Relaxed structures from a DFT study of CH3CH2CH2CH3 adsorbed on Mo/Si-terminated tetragonal MoSi2(110)

They can include metastable forms and reference structures, such as a clean host or a free molecule. Learned potentials proposed many of the starting structures, and made any amorphous part.

A slab (C4H10Mo28Si56), relaxed in rev-vdW-DF2 with the first 42 atoms held:
98
Lattice="12.0174 0 0 -6.0044 10.4182 0 0 0 25" pbc="T T F"
Si 10.746 0.245 6
Mo 8.155 0.744 6
Si 5.564 1.243 6
Si 3.021 1.733 6
Mo 0.43 2.232 6
Si 9.857 2.732 6
Si 7.314 3.222 6
Mo 4.723 3.721 6
Si 2.132 4.22 6
Si -0.411 4.71 6
Mo -3.002 5.209 6
Si 6.424 5.708 6
Si 3.881 6.198 6
Mo 1.29 6.697 6
Si -1.301 7.197 6
Si -3.844 7.686 6
Mo 5.583 8.186 6
Si 2.992 8.685 6
Si 0.449 9.175 6
Mo -2.142 9.674 6
Si -4.733 10.173 6
Mo 0 0 8.274
Si 9.426 0.499 8.274
Si 6.884 0.989 8.274
Mo 4.293 1.488 8.274
Si 1.702 1.988 8.274
Si -0.841 2.477 8.274
Mo 8.585 2.977 8.274
Si 5.994 3.476 8.274
Si 3.451 3.966 8.274
Mo 0.86 4.465 8.274
Si -1.731 4.964 8.274
Si 7.744 5.454 8.274
Mo 5.153 5.953 8.274
Si 2.562 6.452 8.274
Si 0.019 6.942 8.274
Mo -2.572 7.441 8.274
Si 6.854 7.941 8.274
Si 4.312 8.431 8.274
Mo 1.721 8.93 8.274
Si -0.871 9.429 8.274
Si -3.413 9.919 8.274
Mo 8.155 0.744 10.514
Mo 0.431 2.239 10.524
Mo 4.723 3.722 10.518
Mo -3.003 5.214 10.521
Mo 1.291 6.692 10.521
Mo 5.583 8.184 10.518
Mo -2.143 9.668 10.524
Si 10.746 0.244 10.569
Si 5.563 1.244 10.569
Si 3.022 1.733 10.571
Si 9.855 2.729 10.566
Si 7.312 3.22 10.567
Si 2.135 4.219 10.573
Si -0.409 4.709 10.565
Si 6.424 5.708 10.57
Si 3.881 6.199 10.57
Si -1.302 7.197 10.565
Si -3.847 7.687 10.573
Si 2.993 8.686 10.567
Si 0.45 9.177 10.566
Si -4.734 10.173 10.571
Mo -0.001 0.003 12.723
Mo 4.293 1.486 12.723
Mo 8.583 2.975 12.718
Mo 0.858 4.47 12.74
Mo 5.153 5.953 12.722
Mo -2.57 7.437 12.74
Mo 1.722 8.931 12.718
Si 9.402 0.501 12.824
Si 6.908 0.987 12.824
Si 1.677 1.982 12.829
Si -0.824 2.466 12.824
Si 5.969 3.477 12.828
Si 3.482 3.963 12.831
Si -1.759 4.95 12.794
Si 7.763 5.442 12.827
Si 2.543 6.465 12.827
Si 0.047 6.956 12.794
Si 6.823 7.944 12.831
Si 4.336 8.429 12.828
Si -0.888 9.441 12.825
Si -3.389 9.925 12.829
H 0.853 4.82 15.002
H -2.563 7.084 15.005
H -1.618 4.861 15.475
H -0.093 7.038 15.478
H 0.37 3.408 16.009
C 0.441 4.504 15.999
C -2.152 7.395 16.003
H -2.08 8.49 16.019
C -0.899 5.184 16.251
C -0.812 6.713 16.254
H 1.212 4.815 16.721
H -2.924 7.08 16.724
H -1.323 4.83 17.207
H -0.388 7.064 17.211

A slab (C4H10Mo28Si56), relaxed in rev-vdW-DF2 with the first 42 atoms held:
98
Lattice="12.0174 0 0 -6.0044 10.4182 0 0 0 25" pbc="T T F"
Si 10.746 0.245 6
Mo 8.155 0.744 6
Si 5.564 1.243 6
Si 3.021 1.733 6
Mo 0.43 2.232 6
Si 9.857 2.732 6
Si 7.314 3.222 6
Mo 4.723 3.721 6
Si 2.132 4.22 6
Si -0.411 4.71 6
Mo -3.002 5.209 6
Si 6.424 5.708 6
Si 3.881 6.198 6
Mo 1.29 6.697 6
Si -1.301 7.197 6
Si -3.844 7.686 6
Mo 5.583 8.186 6
Si 2.992 8.685 6
Si 0.449 9.175 6
Mo -2.142 9.674 6
Si -4.733 10.173 6
Mo 0 0 8.274
Si 9.426 0.499 8.274
Si 6.884 0.989 8.274
Mo 4.293 1.488 8.274
Si 1.702 1.988 8.274
Si -0.841 2.477 8.274
Mo 8.585 2.977 8.274
Si 5.994 3.476 8.274
Si 3.451 3.966 8.274
Mo 0.86 4.465 8.274
Si -1.731 4.964 8.274
Si 7.744 5.454 8.274
Mo 5.153 5.953 8.274
Si 2.562 6.452 8.274
Si 0.019 6.942 8.274
Mo -2.572 7.441 8.274
Si 6.854 7.941 8.274
Si 4.312 8.431 8.274
Mo 1.721 8.93 8.274
Si -0.871 9.429 8.274
Si -3.413 9.919 8.274
Mo 8.153 0.736 10.525
Mo 0.429 2.232 10.517
Mo 4.722 3.721 10.517
Mo -3.002 5.21 10.516
Mo 1.292 6.705 10.524
Mo 5.584 8.185 10.518
Mo -2.143 9.674 10.518
Si 10.747 0.245 10.568
Si 5.563 1.244 10.57
Si 3.02 1.734 10.569
Si 9.857 2.732 10.569
Si 7.314 3.222 10.568
Si 2.131 4.22 10.568
Si -0.411 4.709 10.568
Si 6.425 5.707 10.57
Si 3.883 6.198 10.569
Si -1.302 7.196 10.569
Si -3.844 7.686 10.57
Si 2.995 8.684 10.572
Si 0.446 9.175 10.567
Si -4.732 10.174 10.57
Mo 0 0.002 12.721
Mo 4.291 1.49 12.723
Mo 8.585 2.975 12.72
Mo 0.86 4.466 12.72
Mo 5.153 5.95 12.723
Mo -2.572 7.439 12.722
Mo 1.721 8.929 12.743
Si 9.407 0.512 12.817
Si 6.906 1.001 12.824
Si 1.677 1.99 12.825
Si -0.816 2.478 12.831
Si 5.969 3.476 12.827
Si 3.475 3.965 12.827
Si -1.756 4.963 12.828
Si 7.768 5.452 12.825
Si 2.54 6.44 12.819
Si 0.036 6.927 12.819
Si 6.83 7.943 12.83
Si 4.345 8.428 12.826
Si -0.904 9.432 12.818
Si -3.391 9.916 12.829
H 2.059 8.905 14.816
H 0.399 8.98 15.553
C 1.472 8.928 15.792
H 3.954 10.244 15.773
H 7.56 0.656 15.928
H 1.398 6.759 15.96
C 1.785 7.624 16.518
C 1.905 10.205 16.513
H 2.867 7.479 16.649
C 3.412 10.316 16.731
H 9.679 0.863 17.187
H 3.794 9.52 17.388
H 1.317 7.624 17.515
H 1.376 10.25 17.482

A slab (C4H10Mo28Si56), relaxed in rev-vdW-DF2 with the first 42 atoms held:
98
Lattice="12.0174 0 0 -6.0044 10.4182 0 0 0 25" pbc="T T F"
Si 10.746 0.245 6
Mo 8.155 0.744 6
Si 5.564 1.243 6
Si 3.021 1.733 6
Mo 0.43 2.232 6
Si 9.857 2.732 6
Si 7.314 3.222 6
Mo 4.723 3.721 6
Si 2.132 4.22 6
Si -0.411 4.71 6
Mo -3.002 5.209 6
Si 6.424 5.708 6
Si 3.881 6.198 6
Mo 1.29 6.697 6
Si -1.301 7.197 6
Si -3.844 7.686 6
Mo 5.583 8.186 6
Si 2.992 8.685 6
Si 0.449 9.175 6
Mo -2.142 9.674 6
Si -4.733 10.173 6
Mo 0 0 8.274
Si 9.426 0.499 8.274
Si 6.884 0.989 8.274
Mo 4.293 1.488 8.274
Si 1.702 1.988 8.274
Si -0.841 2.477 8.274
Mo 8.585 2.977 8.274
Si 5.994 3.476 8.274
Si 3.451 3.966 8.274
Mo 0.86 4.465 8.274
Si -1.731 4.964 8.274
Si 7.744 5.454 8.274
Mo 5.153 5.953 8.274
Si 2.562 6.452 8.274
Si 0.019 6.942 8.274
Mo -2.572 7.441 8.274
Si 6.854 7.941 8.274
Si 4.312 8.431 8.274
Mo 1.721 8.93 8.274
Si -0.871 9.429 8.274
Si -3.413 9.919 8.274
Mo 8.154 0.738 10.524
Mo 0.431 2.238 10.524
Mo 4.723 3.721 10.518
Mo -3.002 5.209 10.519
Mo 1.29 6.697 10.517
Mo 5.582 8.185 10.519
Mo -2.142 9.674 10.518
Si 10.747 0.245 10.57
Si 5.564 1.243 10.571
Si 3.021 1.734 10.571
Si 9.856 2.731 10.57
Si 7.314 3.22 10.57
Si 2.134 4.218 10.57
Si -0.413 4.709 10.568
Si 6.426 5.707 10.57
Si 3.885 6.197 10.561
Si -1.304 7.197 10.561
Si -3.845 7.687 10.57
Si 2.994 8.686 10.569
Si 0.447 9.176 10.57
Si -4.733 10.174 10.57
Mo -0.001 0.003 12.723
Mo 4.293 1.488 12.724
Mo 8.586 2.973 12.724
Mo 0.862 4.475 12.736
Mo 5.152 5.953 12.719
Mo -2.572 7.441 12.719
Mo 1.719 8.919 12.736
Si 9.405 0.506 12.828
Si 6.907 0.992 12.828
Si 1.678 1.984 12.827
Si -0.821 2.47 12.827
Si 5.971 3.479 12.83
Si 3.483 3.963 12.831
Si -1.761 4.966 12.828
Si 7.77 5.451 12.829
Si 2.55 6.45 12.784
Si 0.031 6.944 12.784
Si 6.828 7.943 12.829
Si 4.342 8.428 12.829
Si -0.902 9.431 12.832
Si -3.39 9.916 12.829
H 1.122 4.65 15.008
H 1.475 8.723 15.032
H 2.61 6.526 15.48
H -0.022 6.841 15.483
H -0.368 4.404 15.986
C 0.633 4.856 15.998
C 1.955 8.504 16.022
H 2.956 8.956 16.023
C 0.6 6.356 16.259
C 1.989 7 16.263
H 1.255 4.314 16.729
H 1.329 9.033 16.758
H 0.088 6.558 17.216
H 2.502 6.784 17.217

A slab (C4H10Mo28Si56), relaxed in rev-vdW-DF2 with the first 42 atoms held:
98
Lattice="12.0174 0 0 -6.0044 10.4182 0 0 0 25" pbc="T T F"
Si 10.746 0.245 6
Mo 8.155 0.744 6
Si 5.564 1.243 6
Si 3.021 1.733 6
Mo 0.43 2.232 6
Si 9.857 2.732 6
Si 7.314 3.222 6
Mo 4.723 3.721 6
Si 2.132 4.22 6
Si -0.411 4.71 6
Mo -3.002 5.209 6
Si 6.424 5.708 6
Si 3.881 6.198 6
Mo 1.29 6.697 6
Si -1.301 7.197 6
Si -3.844 7.686 6
Mo 5.583 8.186 6
Si 2.992 8.685 6
Si 0.449 9.175 6
Mo -2.142 9.674 6
Si -4.733 10.173 6
Mo 0 0 8.274
Si 9.426 0.499 8.274
Si 6.884 0.989 8.274
Mo 4.293 1.488 8.274
Si 1.702 1.988 8.274
Si -0.841 2.477 8.274
Mo 8.585 2.977 8.274
Si 5.994 3.476 8.274
Si 3.451 3.966 8.274
Mo 0.86 4.465 8.274
Si -1.731 4.964 8.274
Si 7.744 5.454 8.274
Mo 5.153 5.953 8.274
Si 2.562 6.452 8.274
Si 0.019 6.942 8.274
Mo -2.572 7.441 8.274
Si 6.854 7.941 8.274
Si 4.312 8.431 8.274
Mo 1.721 8.93 8.274
Si -0.871 9.429 8.274
Si -3.413 9.919 8.274
Mo 8.154 0.743 10.516
Mo 0.43 2.232 10.516
Mo 4.723 3.722 10.516
Mo -3.001 5.217 10.525
Mo 1.291 6.697 10.519
Mo 5.581 8.185 10.518
Mo -2.144 9.666 10.525
Si 10.745 0.246 10.569
Si 5.564 1.244 10.568
Si 3.021 1.734 10.568
Si 9.856 2.731 10.568
Si 7.314 3.221 10.568
Si 2.132 4.219 10.57
Si -0.41 4.709 10.569
Si 6.423 5.707 10.57
Si 3.881 6.197 10.57
Si -1.297 7.196 10.569
Si -3.846 7.687 10.57
Si 2.993 8.685 10.571
Si 0.45 9.175 10.569
Si -4.734 10.174 10.568
Mo -0.001 0.001 12.721
Mo 4.293 1.488 12.719
Mo 8.585 2.978 12.72
Mo 0.86 4.462 12.723
Mo 5.152 5.95 12.722
Mo -2.572 7.443 12.743
Mo 1.721 8.933 12.723
Si 9.401 0.501 12.825
Si 6.909 0.99 12.828
Si 1.677 1.989 12.828
Si -0.817 2.475 12.827
Si 5.969 3.477 12.828
Si 3.476 3.963 12.825
Si -1.753 4.95 12.817
Si 7.763 5.441 12.825
Si 2.538 6.455 12.83
Si 0.051 6.94 12.825
Si 6.821 7.942 12.818
Si 4.336 8.427 12.832
Si -0.886 9.445 12.82
Si -3.391 9.934 12.816
H -2.698 7.839 14.795
H -2.179 6.289 15.592
H -4.62 9.189 15.735
C -2.515 7.317 15.79
H 7.46 6.649 15.923
H -0.46 8.02 15.953
C -3.869 7.29 16.502
C -1.416 8.108 16.491
H -1.662 9.177 16.562
C -4.5 8.667 16.7
H 6.519 8.581 17.152
H -3.891 9.309 17.352
H -3.735 6.794 17.48
H -1.265 7.724 17.513

A slab (C4H10Mo28Si56), relaxed in rev-vdW-DF2 with the first 42 atoms held:
98
Lattice="12.0174 0 0 -6.0044 10.4182 0 0 0 25" pbc="T T F"
Si 10.746 0.245 6
Mo 8.155 0.744 6
Si 5.564 1.243 6
Si 3.021 1.733 6
Mo 0.43 2.232 6
Si 9.857 2.732 6
Si 7.314 3.222 6
Mo 4.723 3.721 6
Si 2.132 4.22 6
Si -0.411 4.71 6
Mo -3.002 5.209 6
Si 6.424 5.708 6
Si 3.881 6.198 6
Mo 1.29 6.697 6
Si -1.301 7.197 6
Si -3.844 7.686 6
Mo 5.583 8.186 6
Si 2.992 8.685 6
Si 0.449 9.175 6
Mo -2.142 9.674 6
Si -4.733 10.173 6
Mo 0 0 8.274
Si 9.426 0.499 8.274
Si 6.884 0.989 8.274
Mo 4.293 1.488 8.274
Si 1.702 1.988 8.274
Si -0.841 2.477 8.274
Mo 8.585 2.977 8.274
Si 5.994 3.476 8.274
Si 3.451 3.966 8.274
Mo 0.86 4.465 8.274
Si -1.731 4.964 8.274
Si 7.744 5.454 8.274
Mo 5.153 5.953 8.274
Si 2.562 6.452 8.274
Si 0.019 6.942 8.274
Mo -2.572 7.441 8.274
Si 6.854 7.941 8.274
Si 4.312 8.431 8.274
Mo 1.721 8.93 8.274
Si -0.871 9.429 8.274
Si -3.413 9.919 8.274
Mo 8.154 0.744 10.519
Mo 0.428 2.224 10.525
Mo 4.722 3.72 10.516
Mo -3.002 5.209 10.517
Mo 1.291 6.698 10.516
Mo 5.584 8.193 10.524
Mo -2.14 9.674 10.518
Si 10.743 0.245 10.57
Si 5.565 1.244 10.57
Si 3.022 1.734 10.569
Si 9.855 2.732 10.569
Si 7.313 3.222 10.57
Si 2.131 4.221 10.568
Si -0.411 4.71 10.568
Si 6.424 5.707 10.568
Si 3.881 6.197 10.567
Si -1.3 7.196 10.57
Si -3.842 7.686 10.567
Si 2.991 8.684 10.569
Si 0.448 9.175 10.571
Si -4.73 10.173 10.57
Mo 4.293 1.492 12.722
Mo 8.585 2.979 12.723
Mo 0.86 4.463 12.721
Mo 5.152 5.954 12.719
Mo -2.571 7.44 12.722
Mo 1.72 8.927 12.723
Mo -6.004 10.415 12.744
Si 9.395 0.501 12.825
Si 6.908 0.987 12.83
Si 1.683 2.001 12.824
Si -0.819 2.49 12.82
Si 5.969 3.478 12.825
Si 3.476 3.965 12.828
Si -1.755 4.966 12.827
Si 7.768 5.452 12.829
Si 2.537 6.452 12.828
Si 0.044 6.94 12.826
Si 6.832 7.924 12.811
Si 4.327 8.414 12.82
Si -0.895 9.432 12.832
Si -3.379 9.917 12.819
H 6.105 9.989 14.792
H -0.182 1.167 15.616
H -4.195 8.351 15.696
C -0.003 0.097 15.796
H 2.119 0.448 15.92
H 3.874 10.128 15.97
H 4.892 8.791 16.543
C 4.81 9.887 16.495
C -4.659 10.327 16.495
C -4.24 8.869 16.67
H -3.241 8.799 17.124
H 7.079 8.312 17.311
H 1.294 0.406 17.481
H 4.728 10.268 17.526
